Relaxed structures: F-43m AlSb(110) on Cc Ga2Se3(010)

3 cells of AlSb(110) on 2 of Ga2Se3(010), with [1-1-2] along [101]; the film is strained by +3.0% and +1.5% in the plane and −1.3% along its normal. The learned potential PET-MAD placed the film on the substrate, for up to three pairs of terminations. DFT then relaxed up to 6 Å on each side of the interface, with the rest of the substrate held and the rest of the film rigid, and the same atoms of each slab alone.

The interface (33 Al, 32 Ga, 33 Sb and 48 Se atoms), relaxed in r2SCAN+rVV10:
146
Lattice="4.5158 6.3271 0 -8.7997 6.3271 0 0 0 60.48" pbc="T T F"
Se -4.457 5.337 7.546
Se 2.2 5.337 7.546
Se 0.116 2.292 7.698
Se -2.026 8.619 7.698
Ga -2.509 6.401 8.153
Ga 4.149 6.401 8.153
Se -5.508 8.562 9.531
Se 1.149 8.563 9.531
Ga -1.055 2.98 9.634
Ga -5.377 6.078 9.614
Ga 1.281 6.078 9.614
Ga -3.197 9.307 9.634
Se -1.085 5.409 9.819
Se -3.227 11.736 9.819
Se 0.042 2.112 11.648
Ga -4.388 3.164 11.557
Se -4.313 5.493 11.63
Se 2.345 5.493 11.63
Se -2.1 8.439 11.648
Ga -6.529 9.491 11.557
Se -7.608 5.497 13.511
Se -0.95 5.497 13.511
Se -5.435 8.437 13.491
Se 1.223 8.437 13.491
Ga -1.078 3.166 13.555
Ga -3.22 9.493 13.555
Se -4.448 5.426 15.373
Se 2.21 5.426 15.373
Ga -2.104 6.135 15.448
Ga -4.246 12.462 15.448
Ga -6.504 9.298 15.52
Ga 0.154 9.298 15.52
Se -0.048 2.263 15.595
Se -2.19 8.59 15.595
Ga -5.478 6.329 17.413
Ga 1.18 6.329 17.413
Se -3.208 2.333 17.457
Se -1.035 5.274 17.477
Se -5.35 8.66 17.457
Se -3.177 11.601 17.477
Se 0.121 2.333 19.344
Se -4.364 5.274 19.324
Se 2.294 5.274 19.324
Se -2.021 8.66 19.344
Ga -2.149 6.329 19.388
Ga 4.509 6.329 19.388
Se -5.519 8.59 21.206
Se 1.139 8.59 21.206
Ga -1.033 2.971 21.281
Ga -3.175 9.298 21.281
Se -1.119 5.426 21.428
Ga -5.433 6.135 21.353
Ga 1.225 6.135 21.353
Se -3.261 11.754 21.428
Ga 2.251 3.166 23.246
Ga 0.109 9.493 23.246
Se 0.036 2.11 23.31
Se -4.279 5.497 23.29
Se 2.379 5.497 23.29
Se -2.106 8.437 23.31
Se -5.467 8.422 25.127
Se 1.199 8.419 25.145
Ga -3.249 9.443 25.244
Ga -1.079 3.109 25.255
Se -0.88 5.434 25.287
Se -7.575 5.451 25.309
Ga 0.06 9.471 27.009
Se -4.402 5.561 27.082
Se 2.254 5.383 27.235
Ga -6.536 9.197 27.203
Se -0.091 2.2 27.318
Ga -1.999 6.035 27.256
Se -2.175 8.54 27.263
Ga -4.207 12.384 27.269
Se 1.079 8.751 28.997
Se -5.416 8.579 29.173
Ga -5.349 6.192 29.291
Ga 1.321 6.338 29.304
Se -3.074 11.529 29.29
Se -0.984 5.521 29.461
Al -1.928 3.554 30.865
Sb -3.961 5.257 31.407
Sb 2.527 7.118 31.502
Al -4.094 11.933 31.495
Al -3.015 7.68 31.882
Sb -4.745 9.507 32.144
Sb -0.201 4.096 33.255
Al 0.846 6.581 33.57
Sb -1.208 8.309 33.635
Al -6.776 8.934 33.644
Al -5.242 4.644 33.653
Sb -7.299 6.313 33.659
Al -1.484 3.586 35.611
Sb -3.659 5.182 35.72
Sb 2.271 7.274 35.719
Al -2.949 7.812 35.674
Sb -5.16 9.412 35.732
Al -4.38 12 35.719
Sb -0.02 4.12 37.853
Al -5.218 4.629 37.851
Sb -7.392 6.229 37.853
Al 0.726 6.738 37.851
Sb -1.448 8.338 37.853
Al -6.646 8.847 37.851
Al -1.532 3.575 40.003
Sb -3.706 5.175 40.004
Sb 2.238 7.284 40.004
Al -2.96 7.793 40.003
Sb -5.134 9.393 40.004
Al -4.388 12.011 40.003
Sb -0.02 4.12 42.155
Al -5.218 4.629 42.154
Sb -7.392 6.229 42.155
Al 0.726 6.738 42.154
Sb -1.448 8.338 42.155
Al -6.646 8.847 42.154
Al -1.532 3.575 44.305
Sb -3.706 5.175 44.307
Sb 2.238 7.284 44.307
Al -2.96 7.793 44.305
Sb -5.134 9.393 44.307
Al -4.388 12.011 44.305
Sb -0.02 4.12 46.458
Al -5.218 4.629 46.457
Sb -7.392 6.229 46.458
Al 0.726 6.738 46.457
Sb -1.448 8.338 46.458
Al -6.646 8.847 46.457
Al -1.54 3.57 48.599
Sb -3.727 5.169 48.62
Sb 2.217 7.278 48.62
Al -2.968 7.788 48.599
Sb -5.155 9.387 48.62
Al -4.396 12.006 48.599
Sb 0.013 4.138 50.736
Sb -7.359 6.247 50.736
Sb -1.415 8.356 50.736
Al -5.188 4.641 50.836
Al 0.756 6.75 50.836
Al -6.616 8.859 50.836
Al -1.965 3.437 52.34
Al -3.393 7.655 52.34
Al -4.821 11.873 52.34
Sb -3.858 5.143 53.107
Sb 2.086 7.252 53.107
Sb -5.285 9.361 53.107

The strained slab of F-43m AlSb(110) alone (33 Al and 33 Sb atoms), relaxed in r2SCAN+rVV10:
66
Lattice="4.5158 6.3271 0 -8.7997 6.3271 0 0 0 35.84" pbc="T T F"
Sb -3.914 5.111 6.961
Sb 2.03 7.22 6.961
Sb -5.342 9.329 6.961
Al -2.015 3.408 7.728
Al 3.929 5.517 7.728
Al -3.443 7.626 7.728
Al -5.235 4.622 9.243
Al 0.709 6.731 9.243
Al -6.663 8.84 9.243
Sb -0.038 4.116 9.335
Sb -7.409 6.225 9.335
Sb -1.466 8.334 9.335
Al -1.587 3.55 11.476
Sb -3.777 5.146 11.451
Sb 2.167 7.255 11.451
Al -3.015 7.768 11.477
Sb -5.205 9.364 11.451
Al -4.443 11.986 11.476
Sb -0.076 4.099 13.616
Al -5.273 4.608 13.614
Sb -7.447 6.208 13.616
Al 0.671 6.717 13.614
Sb -1.504 8.317 13.616
Al -6.701 8.826 13.614
Al -1.587 3.553 15.766
Sb -3.761 5.154 15.767
Sb 2.182 7.263 15.767
Al -3.015 7.771 15.766
Sb -5.189 9.372 15.767
Al -4.443 11.989 15.766
Sb -0.076 4.099 17.918
Al -5.273 4.608 17.917
Sb -7.447 6.208 17.918
Al 0.671 6.717 17.917
Sb -1.504 8.317 17.918
Al -6.701 8.826 17.917
Al -1.587 3.553 20.068
Sb -3.761 5.154 20.069
Sb 2.182 7.263 20.069
Al -3.015 7.771 20.068
Sb -5.189 9.372 20.069
Al -4.443 11.989 20.068
Sb -0.076 4.099 22.221
Al -5.273 4.608 22.219
Sb -7.447 6.208 22.221
Al 0.671 6.717 22.219
Sb -1.504 8.317 22.221
Al -6.701 8.826 22.219
Al -1.596 3.548 24.362
Sb -3.783 5.148 24.383
Sb 2.161 7.257 24.383
Al -3.024 7.766 24.362
Sb -5.211 9.366 24.383
Al -4.452 11.984 24.362
Sb -0.043 4.117 26.499
Sb -7.414 6.226 26.499
Sb -1.47 8.335 26.499
Al -5.244 4.62 26.599
Al 0.7 6.729 26.599
Al -6.672 8.838 26.599
Al -2.021 3.415 28.102
Al 3.923 5.524 28.102
Al -3.449 7.633 28.102
Sb -3.913 5.121 28.87
Sb 2.031 7.23 28.87
Sb -5.341 9.339 28.87
